Relaxed crystal structures

MgHg3Te4 (I-42m), relaxed in r2SCAN+rVV10:
{"group": "I-42m", "cell": {"a": 6.502, "c": 13.009}, "sites": [["Mg", "2a", 0, 0, 0], ["Hg", "2b", 0, 0, 0.5], ["Hg", "4d", 0, 0.5, 0.25], ["Te", "8i", 0.2529, 0.2529, 0.3764]]}
